Relaxed structures: Pmmn Ag3Sn(100) on R-3m Bi(0001)

4 cells of Ag3Sn(100) on 7 of Bi(0001), with [012] along [41-50]; the film is strained by +0.3% and −0.6% in the plane and +0.4% along its normal. The learned potential PET-MAD placed the film on the substrate, for up to three pairs of terminations. DFT then relaxed up to 6 Å on each side of the interface, with the rest of the substrate held and the rest of the film rigid, and the same atoms of each slab alone.

The interface (60 Ag, 42 Bi and 20 Sn atoms), relaxed in r2SCAN+rVV10:
122
Lattice="-2.2618 11.7529 0 -9.0474 -7.8353 0 0 0 35.84" pbc="T T F"
Bi -9.053 -5.219 6.784
Bi -6.792 -1.302 6.784
Bi -2.268 -1.302 6.784
Bi -9.053 2.616 6.784
Bi -4.53 2.616 6.784
Bi -6.791 6.534 6.784
Bi -2.268 6.534 6.784
Bi -6.793 -3.911 8.384
Bi -9.055 0.007 8.384
Bi -4.531 0.007 8.384
Bi -0.007 0.007 8.384
Bi -6.793 3.925 8.384
Bi -2.269 3.925 8.384
Bi -4.531 7.842 8.384
Bi -9.05 -2.613 10.931
Bi -4.527 -2.613 10.931
Bi -6.788 1.305 10.931
Bi -2.265 1.305 10.931
Bi -9.05 5.223 10.931
Bi -4.527 5.223 10.931
Bi -2.265 9.14 10.931
Bi -9.061 -5.213 12.541
Bi -6.793 -1.308 12.545
Bi -2.267 -1.299 12.537
Bi -9.045 2.615 12.546
Bi -4.541 2.624 12.539
Bi -6.786 6.537 12.539
Bi -2.275 6.538 12.537
Bi -6.754 -4.005 14.92
Bi -9.059 -0.06 14.887
Bi -4.511 0.003 14.936
Bi -2.275 3.945 14.904
Bi -4.519 7.853 14.927
Bi -2.29 11.706 14.869
Bi -6.761 3.901 14.979
Bi -9.018 -2.687 16.517
Bi -4.549 -2.602 16.52
Bi -6.82 1.255 16.511
Bi -2.232 1.335 16.503
Bi -2.233 9.132 16.542
Bi -9.105 5.126 16.576
Bi -4.503 5.282 16.607
Ag -6.845 -1.863 19.249
Sn -1.736 -0.904 19.234
Sn -5.105 3.012 19.243
Ag -2.811 4.979 19.248
Ag -8.508 -6.814 19.253
Sn -6.239 -4.761 19.271
Ag -9.073 -3.891 19.282
Ag -3.939 -2.85 19.327
Sn -9.675 -0.873 19.261
Ag -4.593 0.083 19.271
Ag -7.4 1.003 19.325
Ag -10.189 2.084 19.264
Ag -2.32 2.094 19.298
Ag -7.94 3.975 19.264
Ag -5.752 5.992 19.274
Ag -3.453 7.894 19.257
Ag -6.263 4.335 21.65
Ag -9.059 5.314 21.642
Ag -1.136 5.298 21.644
Ag -7.41 -3.494 21.68
Sn -5.15 -1.56 21.674
Ag -7.958 -0.615 21.672
Ag -2.876 0.413 21.653
Ag -5.677 1.391 21.663
Sn -0.61 2.348 21.666
Sn -8.537 2.368 21.67
Ag -3.429 3.327 21.666
Sn -3.999 6.268 21.664
Ag -6.811 7.239 21.684
Ag -1.753 8.261 21.673
Ag -4.522 9.223 21.661
Ag -2.296 11.151 21.652
Ag -8.5 -6.796 24.051
Sn -6.261 -4.818 24.052
Ag -9.108 -3.821 24.051
Ag -3.976 -2.878 24.051
Ag -6.838 -1.862 24.051
Sn -9.654 -0.9 24.052
Sn -1.737 -0.9 24.052
Ag -4.585 0.097 24.051
Ag -7.369 1.04 24.051
Ag -10.23 2.055 24.051
Ag -2.314 2.055 24.051
Sn -5.13 3.017 24.052
Ag -7.977 4.015 24.051
Ag -2.845 4.957 24.051
Ag -5.707 5.973 24.051
Ag -3.454 7.932 24.051
Sn -5.147 -1.53 26.442
Sn -8.54 2.388 26.442
Sn -0.623 2.388 26.442
Sn -4.016 6.306 26.442
Ag -7.387 -3.514 26.454
Ag -7.994 -0.585 26.462
Ag -2.863 0.403 26.454
Ag -5.667 1.427 26.464
Ag -3.47 3.333 26.462
Ag -6.256 4.321 26.454
Ag -9.06 5.344 26.464
Ag -1.143 5.344 26.464
Ag -6.863 7.25 26.462
Ag -1.732 8.239 26.454
Ag -4.536 9.262 26.464
Ag -2.339 11.168 26.462
Ag -8.495 -6.803 28.827
Ag -9.076 -3.822 28.808
Ag -3.971 -2.886 28.827
Ag -6.838 -1.885 28.803
Ag -4.552 0.095 28.808
Ag -7.364 1.032 28.827
Ag -10.231 2.032 28.803
Ag -2.314 2.032 28.803
Ag -7.945 4.013 28.808
Ag -2.84 4.949 28.827
Ag -5.707 5.95 28.803
Ag -3.421 7.931 28.808
Sn -6.24 -4.835 29.067
Sn -9.633 -0.917 29.067
Sn -1.716 -0.917 29.067
Sn -5.109 3.001 29.067

The strained slab of Pmmn Ag3Sn(100) alone (60 Ag and 20 Sn atoms), relaxed in r2SCAN+rVV10:
80
Lattice="-2.2618 11.7529 0 -9.0474 -7.8353 0 0 0 23.04" pbc="T T F"
Sn -6.264 -4.815 6.619
Sn -9.657 -0.898 6.619
Sn -1.74 -0.897 6.619
Sn -5.133 3.021 6.619
Ag -8.488 -6.815 6.725
Ag -3.965 -2.896 6.725
Ag -6.831 -1.882 6.743
Ag -7.358 1.021 6.725
Ag -10.224 2.035 6.743
Ag -2.308 2.036 6.743
Ag -2.833 4.939 6.725
Ag -5.7 5.954 6.743
Ag -9.094 -3.833 6.751
Ag -4.571 0.086 6.751
Ag -7.963 4.003 6.751
Ag -3.44 7.921 6.751
Ag -7.383 -3.532 9.128
Sn -5.136 -1.568 9.131
Ag -7.968 -0.618 9.114
Ag -2.859 0.385 9.128
Ag -5.66 1.384 9.116
Sn -8.529 2.35 9.131
Sn -0.613 2.349 9.131
Ag -3.445 3.299 9.114
Ag -6.252 4.303 9.128
Ag -9.052 5.302 9.115
Ag -1.136 5.301 9.116
Sn -4.005 6.267 9.131
Ag -6.837 7.217 9.114
Ag -1.728 8.22 9.128
Ag -4.529 9.219 9.116
Ag -2.314 11.134 9.114
Ag -8.497 -6.805 11.521
Sn -6.259 -4.827 11.522
Ag -9.106 -3.83 11.521
Ag -3.974 -2.887 11.521
Ag -6.835 -1.871 11.522
Sn -9.651 -0.909 11.522
Sn -1.735 -0.909 11.522
Ag -4.582 0.088 11.521
Ag -7.367 1.031 11.521
Ag -10.228 2.046 11.522
Ag -2.312 2.046 11.522
Sn -5.128 3.008 11.522
Ag -7.975 4.005 11.521
Ag -2.843 4.948 11.521
Ag -5.704 5.964 11.522
Ag -3.451 7.923 11.521
Ag -7.384 -3.524 13.925
Sn -5.145 -1.539 13.912
Ag -7.991 -0.594 13.932
Ag -2.861 0.394 13.925
Ag -5.665 1.417 13.934
Sn -8.537 2.379 13.912
Sn -0.621 2.379 13.912
Ag -3.468 3.323 13.932
Ag -6.253 4.312 13.925
Ag -9.057 5.335 13.934
Ag -1.141 5.335 13.934
Sn -4.014 6.296 13.912
Ag -6.86 7.241 13.932
Ag -1.73 8.229 13.925
Ag -4.534 9.253 13.934
Ag -2.337 11.159 13.932
Ag -8.492 -6.813 16.297
Ag -9.074 -3.831 16.278
Ag -3.968 -2.895 16.297
Ag -6.836 -1.895 16.273
Ag -4.55 0.086 16.278
Ag -7.361 1.023 16.297
Ag -10.229 2.023 16.273
Ag -2.312 2.023 16.273
Ag -7.943 4.004 16.278
Ag -2.837 4.94 16.297
Ag -5.705 5.941 16.273
Ag -3.419 7.921 16.278
Sn -6.237 -4.844 16.537
Sn -9.63 -0.926 16.537
Sn -1.714 -0.926 16.537
Sn -5.107 2.991 16.537
